Relaxed structures from a DFT study of an ordered monolayer of the phosphonic acid C12H27O3P (R-PO(OH)2 → RPO3H* + H*, R = dodecyl, H* on a surface anion) on bare α-Al2O3(0001)

They can include metastable forms, forms that only their symmetry keeps from distorting, and reference structures, such as a clean host or a free molecule. Many lattices were held, and may come from another functional. Learned potentials proposed many of the starting structures, and made any amorphous part.

A slab (8 Al, 12 C, 27 H, 15 O and 1 P atoms), relaxed in rev-vdW-DF2 with the first 5 atoms held:
63
Lattice="4.4914 -1.5559 0 -0.8983 4.6676 0 0 0 48" pbc="T T F"
Al 0.001 0 1
O 2.917 -0.966 1.137
O 1.299 1.069 1.137
O 3.871 1.453 1.137
Al 0.899 2.593 2.002
Al 2.696 0.517 2.298
O -0.218 1.621 3.292
O 2.3 2.109 3.307
O 0.618 4.041 3.296
Al 0.007 0.003 4.18
Al 0.9 2.581 4.641
O 3.095 -1.069 5.51
O 1.079 0.939 5.494
O -0.614 3.208 5.501
Al 2.682 0.536 6.389
Al 3.525 3.034 6.792
O 2.434 1.91 7.623
O 1.56 -0.348 7.69
O 4.205 -0.114 7.785
H 0.852 3.398 7.988
H 3.652 -0.166 8.604
Al 1.521 1.189 9.031
O 1.015 2.732 9.837
O 0.468 0.102 10.126
O 3.006 0.867 10.058
P -0.275 3.282 10.482
C -0.117 3.066 12.259
H 1.981 3.574 12.278
H -0.04 1.972 12.389
H 3.428 1.824 12.734
H 1.83 0.184 12.892
C 1.085 3.757 12.898
H 1.459 2.158 14.297
C 1.314 3.256 14.325
H 4.315 -0.923 14.446
H 0.397 3.418 14.923
C 3.396 -0.778 15.045
H 3.248 0.317 15.11
H 2.854 2.22 16.37
C 2.709 3.316 16.445
H 1.22 0.675 16.607
H 1.787 3.454 17.041
C 0.295 0.809 17.199
H 0.151 1.903 17.29
H -0.269 3.775 18.491
C 0.484 0.202 18.588
H 2.588 0.66 18.803
H 4.044 -1.228 19.171
C 1.65 0.791 19.375
H 1.508 1.884 19.475
H 1.056 3.744 20.657
C 1.802 0.168 20.762
H 3.896 0.639 21.045
H 0.852 0.284 21.318
C 2.94 0.755 21.591
H 2.787 1.846 21.699
H 3.237 -0.968 22.854
C 3.059 0.117 22.974
H 0.652 2.194 23.336
H 2.091 0.207 23.498
C -0.327 2.277 23.834
H -0.512 3.348 24.021
H -0.252 1.774 24.811

A slab (8 Al, 12 C, 27 H, 15 O and 1 P atoms), relaxed in rev-vdW-DF2 with the first 5 atoms held:
63
Lattice="4.4914 -1.5559 0 -0.8983 4.6676 0 0 0 48" pbc="T T F"
Al 0.001 0 1
O 2.917 -0.966 1.137
O 1.299 1.069 1.137
O 3.871 1.453 1.137
Al 0.899 2.593 2.002
Al 2.696 0.518 2.299
O -0.218 1.621 3.292
O 2.3 2.109 3.306
O 0.618 4.041 3.296
Al 0.007 0.004 4.179
Al 0.9 2.581 4.641
O 3.095 -1.07 5.508
O 1.081 0.942 5.495
O -0.614 3.208 5.503
Al 2.686 0.536 6.396
Al 3.527 3.037 6.788
O 2.437 1.916 7.637
O 1.559 -0.342 7.684
O 4.184 -0.102 7.766
H 0.838 3.401 7.98
H 3.651 -0.213 8.589
Al 1.526 1.202 9.041
O 0.981 2.733 9.844
O 0.416 0.109 10.039
O 2.972 0.881 10.14
P -0.296 3.317 10.482
H 1.219 1.604 12.333
C -0.045 3.351 12.263
H 1.639 -0.552 12.401
H 3.528 2.194 12.728
H 4.057 -0.249 12.879
C 0.391 2.043 12.918
C 0.837 2.277 14.362
H 1.636 3.045 14.363
H 2.173 0.585 14.503
H 0.002 2.718 14.941
H 0.551 0.275 15.133
C 1.35 1.04 15.088
H 2.638 2.125 16.44
C 1.845 1.354 16.499
H 3.202 -0.319 16.682
H 1.023 1.815 17.08
C 2.383 0.148 17.261
H 0.693 4.045 17.338
H 3.674 1.28 18.572
C 2.883 0.509 18.658
H 4.247 -1.153 18.898
H 2.062 0.987 19.227
C 3.423 -0.671 19.458
H 1.735 3.227 19.555
H 0.219 2.051 20.744
C 3.915 -0.268 20.847
H -0.122 4.294 21.151
H 3.092 0.232 21.393
C 4.44 -1.427 21.688
H 2.747 2.478 21.797
H 1.236 1.314 22.95
C 0.428 0.568 23.071
H 0.85 3.543 23.449
H 4.099 -0.461 23.588
C 0.026 4.084 23.94
H 3.711 1.8 24.129
H 1.29 -0.228 24.917

A slab (8 Al, 12 C, 27 H, 15 O and 1 P atoms), relaxed in rev-vdW-DF2 with the first 5 atoms held:
63
Lattice="4.4914 -1.5559 0 -0.8983 4.6676 0 0 0 48" pbc="T T F"
Al 0.001 0 1
O 2.917 -0.966 1.137
O 1.299 1.069 1.137
O 3.871 1.453 1.137
Al 0.899 2.593 2.002
Al 2.697 0.52 2.3
O -0.216 1.623 3.295
O 2.296 2.114 3.293
O 0.62 4.047 3.308
Al 3.589 3.111 4.173
Al 0.903 2.601 4.648
O 3.141 -1.082 5.505
O 1.123 0.975 5.504
O 3.853 1.656 5.497
Al 2.683 0.49 6.427
Al 0.078 0.001 6.763
O 1.593 -0.475 7.596
O 4.152 0.073 7.699
O 2.434 2.056 7.728
H 3.608 -0.243 8.502
H 2.924 1.737 8.544
Al 0.911 2.804 8.78
O 3.125 -0.977 9.8
O -0.479 3.469 9.855
O 1.029 1.319 9.99
P 0.04 0.213 10.367
C 4.344 -1.473 12.148
H 3.023 0.23 12.225
H 2.71 2.382 12.284
H 0.806 -0.268 12.581
C 3.85 -0.194 12.823
H 0.161 2.122 12.811
H 1.692 3.434 14.23
C 3.382 -0.459 14.254
H 2.035 1.225 14.39
H 4.211 -0.901 14.839
C 2.847 0.766 14.985
H 3.642 1.534 15.054
H 1.539 -0.336 16.304
C 2.329 0.436 16.384
H 0.961 2.102 16.563
H 3.141 -0.028 16.975
C 1.776 1.634 17.148
H 2.563 2.407 17.241
H 0.472 0.489 18.437
C 1.259 1.261 18.537
H -0.112 2.918 18.773
H 2.075 0.782 19.112
C 0.707 2.435 19.339
H 1.493 3.206 19.448
H 3.904 -0.303 20.603
C 0.203 2.02 20.72
H 3.327 2.115 21.031
H 1.023 1.52 21.269
C -0.336 3.169 21.567
H 0.453 3.936 21.686
H 2.867 0.415 22.816
C 3.675 1.158 22.945
H 2.355 2.845 23.352
H 0.006 2.179 23.454
C 3.183 2.299 23.831
H 0.397 -0.086 24.024
H 2.825 1.93 24.805

A slab (24 Al, 24 C, 54 H, 42 O and 2 P atoms), relaxed in rev-vdW-DF2 with the first 15 atoms held:
146
Lattice="1.7966 12.4468 0 -4.4914 1.5559 0 0 0 48" pbc="T T F"
Al -4.49 1.556 1
Al -0.897 4.668 1
Al -1.796 9.335 1
O -1.574 0.59 1.137
O -3.192 2.625 1.137
O -0.621 3.009 1.137
O -2.472 5.258 1.137
O 0.401 5.737 1.137
O -1.519 7.677 1.137
O 1.121 8.369 1.137
O -0.498 10.404 1.137
O -2.417 12.344 1.137
Al -3.592 4.149 2.002
Al 0.001 7.261 2.002
Al -0.897 11.929 2.002
Al -1.793 2.081 2.3
Al -2.695 6.739 2.303
Al 0.898 9.851 2.299
O -0.219 1.62 3.288
O -2.193 3.669 3.299
O -3.877 5.6 3.292
O -1.113 6.293 3.3
O -3.093 8.335 3.295
O -0.284 8.719 3.295
O -2.011 10.958 3.308
O 0.5 11.445 3.304
O -1.179 13.378 3.307
Al -0.006 0.017 4.168
Al -0.892 4.668 4.207
Al -1.8 9.32 4.168
Al -3.574 4.173 4.636
Al -0.017 7.23 4.645
Al -0.892 11.94 4.637
O -3.381 2.511 5.491
O -0.613 3.201 5.49
O -2.272 5.159 5.5
O 0.23 5.611 5.504
O -1.509 7.914 5.52
O -3.213 9.835 5.482
O -0.692 10.316 5.538
O -2.432 12.562 5.505
O 0.427 12.918 5.521
Al -1.795 2.101 6.418
Al 0.886 9.859 6.373
Al -2.695 6.723 6.554
Al -4.41 1.548 6.761
Al -0.892 4.658 6.821
Al -1.862 9.335 6.753
O -2.057 3.526 7.626
O -2.947 8.25 7.642
O -2.267 10.911 7.641
H -1.547 11.587 7.631
O -2.918 1.056 7.659
O -0.408 1.517 7.736
O -3.867 5.759 7.693
O -1.277 6.2 7.689
O -0.305 8.917 7.741
O 0.64 11.437 7.798
Al -3.535 4.167 8.289
Al 0.02 7.149 8.307
H 1.115 11.011 8.549
H -0.379 9.449 8.622
Al -1.669 0.774 8.888
O -3.601 3.791 10.048
O 1.377 12.484 9.995
O 0.237 7.423 10.056
O -0.482 9.859 10.144
O -2.428 1.539 10.366
P -3.719 2.348 10.619
H -1.934 10.352 10.67
P 0.269 8.739 10.876
O -2.734 10.699 11.202
H -2.377 7.695 11.64
H -1.269 6.42 12.149
H 0.628 11.969 12.183
C -4.064 2.51 12.388
C -1.651 7.418 12.427
H -0.141 1.899 12.466
C -0.49 8.42 12.472
H -3.117 2.652 12.938
H -0.839 9.393 12.854
C 1.384 12.236 12.941
H 0.381 4.766 13.072
H -2.475 12.895 13.067
H 0.295 8.066 13.16
C -2.347 7.367 13.784
H -0.999 11.267 13.77
H -2.911 5.28 13.851
C -3.4 6.271 13.921
H -2.812 8.35 13.989
H -1.716 1.052 14.121
C 0.651 12.558 14.247
H -1.589 7.236 14.581
C -0.314 11.432 14.625
H -1.336 3.585 14.652
H 0.256 10.49 14.746
H -0.429 0.294 15.071
C 0.333 4.831 15.241
H -0.214 5.794 15.259
H -2.762 10.361 15.263
C -0.643 3.692 15.511
H -0.087 2.737 15.574
H -1.734 12.609 15.76
C -1.158 11.672 15.876
H -3.432 6.446 16.077
C -2.119 10.514 16.153
H -3.055 2.553 16.265
H -1.542 9.577 16.269
H -2.04 4.837 16.697
C -1.451 3.903 16.79
H -0.111 7.837 16.76
H -0.501 11.827 16.754
C -2.385 2.745 17.126
H -1.791 1.82 17.256
H 0.898 10.094 17.258
C -3.007 10.72 17.38
H -0.757 4.072 17.637
C 0.535 7.996 17.647
H -3.371 8.619 17.762
H 1.479 12.494 17.894
H -3.834 3.907 18.232
H -1.946 6.868 18.31
H -2.371 10.884 18.272
C -3.224 2.994 18.378
C -4.136 1.826 18.746
H -0.934 9.13 18.759
C -0.341 8.204 18.883
H -1.728 13.361 18.891
H -2.551 3.215 19.229
C -1.28 7.037 19.18
H -0.691 6.107 19.292
H -0.263 11.533 19.532
H -1.103 1.424 19.849
H 0.309 8.381 19.762
H -3.731 5.873 19.885
C -0.483 0.52 20
H -2.723 8.178 20.314
C -2.13 7.252 20.433
C 0.421 11.78 20.362
H 1.023 10.879 20.567
C -3.059 6.077 20.736
H -4.3 2.308 20.846
H -2.484 5.156 20.926
H -1.461 7.429 21.296
H -0.194 11.986 21.252
H -3.687 6.27 21.62

A slab (24 Al, 24 C, 54 H, 42 O and 2 P atoms), relaxed in rev-vdW-DF2 with the first 15 atoms held:
146
Lattice="1.7966 12.4468 0 -4.4914 1.5559 0 0 0 48" pbc="T T F"
Al -4.49 1.556 1
Al -0.897 4.668 1
Al -1.796 9.335 1
O -1.574 0.59 1.137
O -3.192 2.625 1.137
O -0.621 3.009 1.137
O -2.472 5.258 1.137
O 0.401 5.737 1.137
O -1.519 7.677 1.137
O 1.121 8.369 1.137
O -0.498 10.404 1.137
O -2.417 12.344 1.137
Al -3.592 4.149 2.002
Al 0.001 7.261 2.002
Al -0.897 11.929 2.002
Al -1.799 2.075 2.294
Al -2.692 6.746 2.301
Al 0.9 9.85 2.308
O -0.227 1.627 3.291
O -2.196 3.664 3.293
O -3.884 5.599 3.29
O -1.108 6.289 3.295
O -3.082 8.338 3.31
O -0.269 8.715 3.302
O -2.01 10.955 3.312
O 0.492 11.45 3.294
O -1.184 13.382 3.301
Al -0.905 4.669 4.173
Al -1.77 9.339 4.222
Al 1.782 12.444 4.154
Al -3.607 4.159 4.621
Al 0.031 7.259 4.636
Al -0.914 11.922 4.665
O -1.393 0.497 5.519
O -3.411 2.532 5.476
O -0.621 3.22 5.523
O -2.298 5.153 5.463
O 0.24 5.588 5.501
O -1.486 7.913 5.478
O -3.169 9.807 5.539
O -0.676 10.303 5.539
O -2.464 12.553 5.496
Al -1.855 2.11 6.428
Al -2.619 6.787 6.352
Al 0.884 9.8 6.489
Al -2.687 13.996 6.708
Al -0.929 4.643 6.773
Al -1.805 9.382 6.909
O -2.967 1.143 7.583
O -2.045 3.543 7.641
O -1.323 6.198 7.551
O -0.363 1.585 7.713
O -2.993 8.175 7.682
O -0.271 8.884 7.726
O -2.158 10.959 7.744
O 0.576 11.367 7.712
O 0.566 4.113 7.868
Al -0.076 7.223 8.22
H -3.514 6.377 8.418
H -0.989 1.382 8.459
H 1.044 10.976 8.502
Al -1.047 12.133 8.547
Al -3.375 4.009 8.635
O 0.238 12.697 9.848
O -2.312 12.664 9.88
O -3.718 2.82 10.003
O -2.613 5.28 10.014
O -0.384 6.722 9.968
P -0.113 0.043 10.378
H 0.459 4.263 10.657
P -1.289 5.704 10.687
O -0.485 4.378 10.993
H -2.992 8.036 11.63
H -1.31 8.5 11.871
H -1.407 1.871 12.018
C -0.213 0.073 12.179
C -1.691 6.409 12.299
C -2.123 7.883 12.294
H 0.288 2.158 12.36
H 0.807 11.794 12.479
C -0.558 1.501 12.623
H -1.945 13.734 12.6
H -2.469 5.768 12.751
H -0.785 6.287 12.921
H 0.755 8.464 13.173
H -2.047 10.463 13.433
H -2.106 3.427 13.734
C -2.456 8.351 13.714
C -2.862 9.822 13.824
H -0.406 3.788 14.025
C -0.892 1.686 14.1
H -3.268 7.718 14.126
H -1.74 1.035 14.39
C -1.244 3.15 14.372
H -1.581 8.169 14.369
H -0.034 1.376 14.731
H 0.027 10.356 14.817
H -2.772 12.338 15.104
C -3.187 10.217 15.267
H -2.797 5.206 15.363
C 0.901 10.124 15.458
H -1.092 5.593 15.625
H 0.49 8.01 15.646
C -1.564 3.491 15.824
H -2.311 9.996 15.908
C -1.924 4.966 16.003
H -2.402 2.86 16.181
H -0.697 3.239 16.468
H -0.701 12.162 16.512
H 0.99 12.576 16.816
C 0.571 10.455 16.915
H -3.483 7.061 16.954
H -1.781 7.464 17.208
C 0.17 11.911 17.15
H -0.246 9.789 17.262
C -2.237 5.36 17.444
H 1.445 10.209 17.55
C -2.608 6.835 17.596
H -3.066 4.732 17.826
H -1.364 5.131 18.087
H -3.22 1.491 18.213
H -1.528 1.889 18.527
H 0.318 7.378 18.543
C -0.167 12.218 18.61
H -2.474 9.344 18.791
C -2.354 1.229 18.854
H -0.991 11.556 18.944
C -2.919 7.24 19.036
C -3.297 8.713 19.184
H 0.701 11.962 19.248
H -3.742 6.608 19.425
H -2.042 7.02 19.676
H -3.927 3.293 19.909
H -0.369 9.285 20.137
C -2.697 1.536 20.313
H -2.228 3.667 20.275
H 1.339 9.689 20.412
C -3.068 3.002 20.538
C 0.886 7.567 20.624
H -1.735 13.332 20.636
C 0.512 9.043 20.753
H -1.836 1.267 20.952
H 0.062 6.937 21.011
H -2.729 8.902 21.261
H -3.339 3.199 21.587
H 0.281 9.318 21.794

A slab (24 Al, 24 C, 54 H, 42 O and 2 P atoms), relaxed in rev-vdW-DF2 with the first 15 atoms held:
146
Lattice="1.7966 12.4468 0 -4.4914 1.5559 0 0 0 48" pbc="T T F"
Al -4.49 1.556 1
Al -0.897 4.668 1
Al -1.796 9.335 1
O -1.574 0.59 1.137
O -3.192 2.625 1.137
O -0.621 3.009 1.137
O -2.472 5.258 1.137
O 0.401 5.737 1.137
O -1.519 7.677 1.137
O 1.121 8.369 1.137
O -0.498 10.404 1.137
O -2.417 12.344 1.137
Al -3.592 4.149 2.002
Al 0.001 7.261 2.002
Al -0.897 11.929 2.002
Al -1.798 2.081 2.293
Al -2.692 6.738 2.308
Al 0.9 9.853 2.3
O -0.227 1.634 3.276
O -2.188 3.673 3.288
O -3.873 5.605 3.293
O -1.1 6.293 3.314
O -3.084 8.338 3.317
O -0.268 8.718 3.319
O -2.014 10.949 3.307
O 0.491 11.438 3.289
O -1.198 13.37 3.283
Al -0.02 0.019 4.14
Al -0.892 4.657 4.198
Al -1.785 9.334 4.202
Al -3.583 4.152 4.637
Al -0.924 11.945 4.635
Al 0.022 7.239 4.654
O -3.368 2.494 5.419
O -0.598 3.239 5.514
O -2.282 5.162 5.488
O 0.259 5.6 5.541
O -1.491 7.915 5.509
O -3.161 9.827 5.549
O -2.471 12.516 5.508
O 0.403 12.912 5.456
O -0.726 10.332 5.562
Al -2.627 6.755 6.442
Al 0.832 9.845 6.387
Al -1.799 2.077 6.476
Al -4.486 1.58 6.68
Al -0.913 4.635 6.815
Al -1.767 9.314 6.859
O -2.99 1.127 7.54
O -0.412 1.515 7.555
O -2.045 3.547 7.636
O -1.279 6.197 7.602
O -2.944 8.226 7.711
O -0.178 8.898 7.675
O 0.605 11.368 7.73
O -3.862 5.645 7.896
O -2.041 10.917 7.954
Al -0.047 7.234 8.251
Al -3.581 3.827 8.369
H 1.158 11.108 8.522
H -3.474 6.154 8.667
H -2.677 10.687 8.665
Al -0.827 12.322 8.656
O -3.68 2.922 9.933
O -2.23 12.757 9.86
O -0.34 7.149 10.021
O 0.288 12.667 10.038
O -2.731 6.103 10.269
P -0.011 0.143 10.406
H 0.318 4.755 10.826
P -1.329 6.264 10.835
O -0.683 4.835 11.031
H -2.788 8.605 11.844
H -1.123 2.056 11.999
H -1.102 9.103 12.023
C -4.427 1.803 12.203
H -3.909 3.897 12.293
H -3.422 1.499 12.546
C -1.443 7.011 12.473
C -1.892 8.477 12.479
C -0.263 1.7 12.598
H 1.129 11.976 12.615
H -2.158 6.385 13.04
H -0.464 6.9 12.972
H 1.019 9.06 13.365
H -1.783 11.067 13.631
H -1.784 3.673 13.664
C -2.187 8.953 13.903
H -0.09 4.038 13.965
C -2.598 10.421 14.017
C -0.575 1.934 14.074
C -0.929 3.404 14.315
H -2.987 8.318 14.334
H -1.419 1.291 14.393
H -1.297 8.775 14.539
H -4.202 3.198 14.703
H 0.285 10.943 15.004
H -2.51 5.459 15.28
H -2.517 12.928 15.307
H -0.81 5.866 15.547
C -2.93 10.807 15.459
C 1.154 10.712 15.651
C -1.263 3.76 15.762
H 0.747 8.595 15.83
C -1.638 5.233 15.927
H -2.099 3.127 16.119
H -2.057 10.585 16.104
H -0.4 3.521 16.416
H -0.449 12.755 16.683
H -3.216 7.329 16.851
H -0.557 0.714 17.01
H -1.518 7.743 17.114
C 0.809 11.041 17.105
C 0.412 12.5 17.334
C -1.964 5.639 17.363
H -0.014 10.379 17.441
C -2.345 7.113 17.501
H -2.791 5.009 17.745
H -2.817 12.348 17.749
H -1.093 5.421 18.014
H -2.983 2.089 18.363
H 0.577 7.668 18.427
H -1.294 2.482 18.697
H -2.215 9.629 18.688
C 0.057 12.813 18.788
C -2.667 7.527 18.936
C -2.128 1.827 19.018
C -3.043 9.002 19.075
H -0.774 12.155 19.113
H -3.496 6.899 19.321
H 0.915 12.555 19.439
H -1.797 7.307 19.584
H -0.104 9.593 20.021
H -3.705 3.911 20.05
H -2.886 11.535 20.312
H -2.003 4.274 20.414
C -2.488 2.147 20.469
C 1.13 7.86 20.513
C 0.771 9.339 20.643
C -2.848 3.618 20.681
H -3.332 1.505 20.785
H 0.297 7.238 20.892
H -1.638 1.874 21.122
H -2.493 9.185 21.157
H -3.117 3.825 21.729
H 0.533 9.612 21.684

A slab (24 Al, 24 C, 54 H, 42 O and 2 P atoms), relaxed in rev-vdW-DF2 with the first 15 atoms held:
146
Lattice="1.7966 12.4468 0 -4.4914 1.5559 0 0 0 48" pbc="T T F"
Al -4.49 1.556 1
Al -0.897 4.668 1
Al -1.796 9.335 1
O -1.574 0.59 1.137
O -3.192 2.625 1.137
O -0.621 3.009 1.137
O -2.472 5.258 1.137
O 0.401 5.737 1.137
O -1.519 7.677 1.137
O 1.121 8.369 1.137
O -0.498 10.404 1.137
O -2.417 12.344 1.137
Al -3.592 4.149 2.002
Al 0.001 7.261 2.002
Al -0.897 11.929 2.002
Al -1.794 2.076 2.318
Al -2.697 6.734 2.295
Al 0.902 9.862 2.291
O -0.22 1.624 3.321
O -2.201 3.669 3.313
O -3.873 5.602 3.315
O -1.113 6.277 3.29
O -3.092 8.32 3.273
O -0.282 8.71 3.273
O -2.015 10.968 3.284
O 0.508 11.466 3.302
O -1.178 13.386 3.32
Al -1.796 9.331 4.13
Al -4.488 1.576 4.222
Al -0.904 4.649 4.209
Al -0.016 7.232 4.592
Al -0.886 11.967 4.641
Al -3.587 4.151 4.686
O -3.167 9.774 5.394
O -0.664 10.304 5.439
O -0.625 3.228 5.531
O -2.253 5.191 5.536
O 0.19 5.654 5.52
O -1.505 7.879 5.47
O -2.448 12.577 5.508
O -3.363 2.512 5.551
O 0.396 12.911 5.604
Al 0.916 9.759 6.24
Al -2.733 6.792 6.408
Al -1.793 2.091 6.627
Al -1.752 9.339 6.72
Al -0.851 4.651 6.834
Al -4.477 1.6 6.853
O -2.239 10.913 7.495
O -3.758 5.814 7.631
O -2.859 8.241 7.613
O -0.215 8.988 7.559
O -0.366 1.566 7.727
O -2.02 3.623 7.728
O -3.005 1.084 7.768
O -1.097 6.317 7.892
O 0.606 11.43 7.986
Al -3.589 4.185 8.286
Al 0.287 7.499 8.32
Al -1.091 11.9 8.343
H 0.832 10.557 8.382
H -1.774 6.245 8.601
O 0.823 8.169 9.925
O -1.522 11.271 10.003
O -3.557 4.504 10.07
O -0.164 5.276 10.511
P -2.53 10.35 10.738
H -1.347 5.923 10.792
O -2.221 6.541 10.842
P -3.639 5.794 10.906
H -1.958 8.24 11.145
O -1.725 9.176 11.432
H 0.636 10.558 11.526
C 1.283 9.827 12.044
H -1.406 12.574 12.193
H -0.306 2.995 12.519
C -3.928 5.23 12.602
H 0.617 9.207 12.667
H -3.072 4.605 12.918
C -2.142 12.111 12.874
H -0.392 5.544 13.13
H 1.174 12.351 13.14
H -2.324 7.399 13.288
H -1.584 11.383 13.492
C 0.282 4.804 13.601
H -2.743 1.969 13.784
C -2.732 13.206 13.768
C -2.962 7.073 14.127
H 0.595 7.448 14.374
C -3.449 1.536 14.521
H -0.274 4.39 14.461
H 1.042 11.208 14.487
H -2.356 6.361 14.718
H -0.12 1.788 14.806
H -1.43 9.321 14.778
C -3.318 8.284 14.986
H -1.055 13.283 15.137
H -2.207 3.869 15.322
C -3.989 2.657 15.412
C -2.107 8.992 15.591
H 0.492 6.414 15.803
H -3.067 10.915 15.842
C -2.875 3.447 16.099
H -0.175 0.673 16.176
H -1.525 8.272 16.2
H -0.633 11.28 16.34
H 0.502 3.722 16.418
C -2.5 10.188 16.456
H -2.245 2.752 16.689
H -1.539 5.734 16.883
C -3.364 4.577 17.003
C -1.321 10.897 17.121
H -3.206 9.848 17.24
H -2.367 12.762 17.44
C -2.222 5.348 17.667
H -0.733 10.165 17.707
H -4.029 4.162 17.785
H -1.718 0.739 17.898
H -3.275 7.223 17.919
C -1.757 12.048 18.027
H -1.615 4.652 18.277
H -0.831 7.619 18.44
C -2.69 6.515 18.537
C -0.598 12.796 18.684
H -2.429 11.655 18.815
H -3.469 2.204 18.974
C -1.54 7.261 19.214
H -3.391 6.142 19.311
H 0.008 12.089 19.282
H -1.031 2.656 19.424
H -2.578 9.144 19.429
C -2.852 1.506 19.573
H -0.965 6.556 19.846
H -0.135 9.58 19.968
C -1.999 8.448 20.063
C -1.7 2.276 20.219
H -1.725 13.563 20.365
H -2.767 4.159 20.505
C -0.841 9.196 20.724
H -1.086 1.581 20.821
H -2.702 8.089 20.838
C -2.168 3.441 21.09
H -1.197 10.054 21.316
H -0.274 8.533 21.398
H -1.318 3.989 21.527
H -2.8 3.086 21.921

A slab (16 Al, 12 C, 27 H, 27 O and 1 P atoms), relaxed in rev-vdW-DF2 with the first 10 atoms held:
83
Lattice="2.6948 7.7793 0 -4.4914 1.5559 0 0 0 48" pbc="T T F"
Al -4.49 1.556 1
Al -0.897 4.668 1
O -1.574 0.59 1.137
O -3.192 2.625 1.137
O -0.621 3.009 1.137
O -2.472 5.258 1.137
O 0.401 5.737 1.137
O -1.519 7.677 1.137
Al -3.592 4.149 2.002
Al 0.001 7.261 2.002
Al -1.796 2.075 2.298
Al -2.692 6.742 2.302
O -0.217 1.621 3.293
O -2.192 3.665 3.291
O 0.616 4.049 3.295
O -1.11 6.295 3.303
O 1.401 6.781 3.3
O -0.281 8.713 3.312
Al -0.009 0.004 4.182
Al -0.896 4.666 4.188
Al -3.586 4.146 4.621
Al 0.008 7.272 4.653
O -1.362 0.478 5.528
O -3.374 2.513 5.493
O -0.6 3.222 5.491
O -2.27 5.144 5.463
O 0.226 5.647 5.524
O -1.541 7.886 5.526
Al -1.788 2.113 6.428
Al -2.711 6.677 6.4
Al -4.401 1.535 6.778
Al -0.871 4.684 6.826
O -2.033 3.581 7.621
O -1.335 6.276 7.645
H -0.588 6.917 7.623
O -2.888 1.098 7.658
O -0.385 1.544 7.728
O 0.667 4.253 7.661
O 1.529 6.845 7.884
Al -3.529 4.197 8.271
H 1.963 6.262 8.546
Al -1.623 0.757 8.883
O -3.574 3.85 10.025
O 2.301 7.878 10.09
O -2.379 1.602 10.305
P -3.65 2.41 10.619
H -0.626 2.725 12.088
H -2.746 5.155 12.342
C -3.797 2.572 12.408
H -4.401 1.703 12.719
H -0.047 5.215 12.841
C 0.056 2.342 12.867
H -2.797 2.445 12.854
C 1.094 3.409 13.215
H -2.223 7.464 13.631
C 0.458 4.716 13.691
H -0.56 2.149 13.761
H -2.74 4.569 14.015
H 0.447 7.559 13.98
C 1.453 5.675 14.343
H -0.339 4.484 14.425
C 0.809 6.969 14.845
H -0.038 0.283 15.113
H -2.551 6.713 15.193
H -2.06 1.873 15.331
H -0.092 6.719 15.436
C 1.746 7.828 15.694
H 0.255 2.489 16.127
C -1.581 1.354 16.185
H -1.665 4.119 16.422
H 2.094 7.24 16.566
C -0.572 2.297 16.839
H -2.402 1.128 16.893
H 0.666 4.761 17.094
C -1.164 3.635 17.284
H -1.211 6.441 17.476
H -0.107 1.794 17.709
C -0.117 4.59 17.857
H -1.959 3.46 18.035
C -0.696 5.931 18.308
H 0.393 4.102 18.707
H 0.09 6.607 18.679
H -1.434 5.794 19.115
